Relaxed structures from a DFT study of a free-standing (100) film of 8 cation layers cut from rock salt (Fm-3m) MgO; 2×2 cell, with 1 NH3 taken up on each face per 35 Å² cell

They can include metastable forms, forms that only their symmetry keeps from distorting, and reference structures, such as a clean host or a free molecule. Many lattices were held, and may come from another functional. Learned potentials proposed many of the starting structures, and made any amorphous part.

A film (6 H, 32 Mg, 2 N and 32 O atoms), relaxed in r2SCAN+rVV10:
72
Lattice="5.9211 0 0 0 5.9211 0 0 0 34.4" pbc="T T F"
H 5.021 3.84 7.021
H 3.853 5.009 7.014
N 4.256 4.247 7.546
H 3.543 3.534 7.694
O 0.034 0.03 9.845
O 2.969 0.027 9.836
O 0.031 2.966 9.836
O 2.963 2.96 9.818
Mg 4.478 4.475 9.766
Mg 1.497 1.493 9.906
Mg 4.464 1.493 9.911
Mg 1.496 4.461 9.911
Mg 2.987 2.984 11.949
O 4.461 4.458 11.942
Mg 0.016 0.013 11.954
Mg 2.987 0.012 11.951
O 1.502 1.499 11.969
O 4.46 1.5 11.962
Mg 0.015 2.984 11.951
O 1.502 4.457 11.962
Mg 1.502 1.5 14.049
Mg 4.462 4.459 14.05
O 0.02 0.018 14.05
O 2.983 0.018 14.05
Mg 4.462 1.5 14.053
O 0.02 2.981 14.05
O 2.983 2.981 14.051
Mg 1.502 4.459 14.053
Mg 0.021 0.019 16.146
Mg 2.982 0.019 16.146
O 1.502 1.499 16.146
O 4.462 1.499 16.147
Mg 0.021 2.98 16.146
Mg 2.982 2.98 16.147
O 1.502 4.46 16.147
O 4.462 4.46 16.147
O 0.022 0.019 18.242
O 2.982 0.019 18.242
Mg 1.501 1.499 18.242
Mg 4.462 1.499 18.243
O 0.022 2.98 18.242
O 2.982 2.98 18.243
Mg 1.501 4.46 18.243
Mg 4.462 4.46 18.242
Mg 0.021 0.019 20.339
Mg 2.982 0.018 20.335
O 1.5 1.498 20.339
O 4.463 1.498 20.339
Mg 0.021 2.98 20.335
Mg 2.982 2.98 20.34
O 1.5 4.461 20.339
O 4.464 4.461 20.338
O 0.02 0.017 22.447
O 2.983 0.016 22.427
Mg 1.496 1.493 22.434
Mg 4.467 1.493 22.438
O 0.019 2.98 22.427
O 2.982 2.979 22.42
Mg 1.495 4.464 22.438
Mg 4.467 4.464 22.44
Mg 2.976 0.02 24.478
O 1.514 1.51 24.544
Mg 0.023 2.973 24.478
Mg 2.977 2.973 24.483
Mg 0.037 0.035 24.623
O 4.449 1.507 24.553
O 1.511 4.446 24.553
O 4.443 4.44 24.571
H 5.025 5.01 26.69
N 5.74 5.72 26.843
H 5.34 0.554 27.386
H 0.585 5.307 27.358

A film (6 H, 32 Mg, 2 N and 32 O atoms), relaxed in r2SCAN+rVV10:
72
Lattice="5.9211 0 0 0 5.9211 0 0 0 34.5" pbc="T T F"
H 4.372 0.979 6.99
H 5.262 2.282 7.485
H 3.625 2.326 7.594
N 4.437 1.723 7.673
Mg 4.472 1.46 9.895
Mg 1.508 1.474 10.04
O 0.042 2.973 9.955
O 2.974 2.974 9.952
Mg 1.508 4.442 10.035
Mg 4.47 4.442 10.039
O 0.041 5.907 9.969
O 2.976 5.907 9.967
Mg 0.024 0.003 12.081
Mg 2.995 0.003 12.08
O 1.509 1.48 12.09
O 4.47 1.479 12.069
Mg 0.023 2.953 12.077
Mg 2.995 2.953 12.077
O 1.509 4.438 12.096
O 4.47 4.437 12.09
O 0.028 0 14.177
O 2.992 0 14.177
Mg 1.51 1.479 14.18
Mg 4.47 1.479 14.176
O 0.028 2.958 14.177
O 2.992 2.958 14.177
Mg 1.51 4.439 14.176
Mg 4.47 4.439 14.18
Mg 0.032 0 16.27
Mg 2.993 0 16.27
O 1.512 1.48 16.271
O 4.473 1.48 16.271
Mg 0.032 2.96 16.27
Mg 2.993 2.96 16.271
O 1.512 4.44 16.27
O 4.473 4.44 16.271
O 0.033 0 18.363
O 2.994 0 18.363
Mg 1.513 1.48 18.364
Mg 4.474 1.48 18.364
O 0.033 2.961 18.363
O 2.994 2.961 18.365
Mg 1.513 4.441 18.363
Mg 4.474 4.441 18.364
Mg 0.034 0.001 20.459
Mg 2.995 0 20.454
O 1.513 1.48 20.458
O 4.476 1.48 20.458
Mg 0.033 2.962 20.454
Mg 2.995 2.962 20.458
O 1.513 4.443 20.458
O 4.476 4.443 20.458
O 2.996 0 22.544
O 0.032 2.963 22.545
O 2.995 2.963 22.538
O 0.033 0.001 22.565
Mg 1.509 1.477 22.552
Mg 4.48 1.476 22.556
Mg 1.508 4.448 22.556
Mg 4.48 4.448 22.558
Mg 2.99 0.005 24.595
Mg 0.037 2.958 24.595
Mg 2.99 2.958 24.6
Mg 0.052 0.018 24.74
O 1.527 1.495 24.66
O 4.462 1.492 24.671
O 1.524 4.43 24.67
O 4.457 4.425 24.689
H 5.035 5.017 26.825
N 5.743 5.736 26.96
H 5.328 0.591 27.46
H 0.58 5.351 27.51
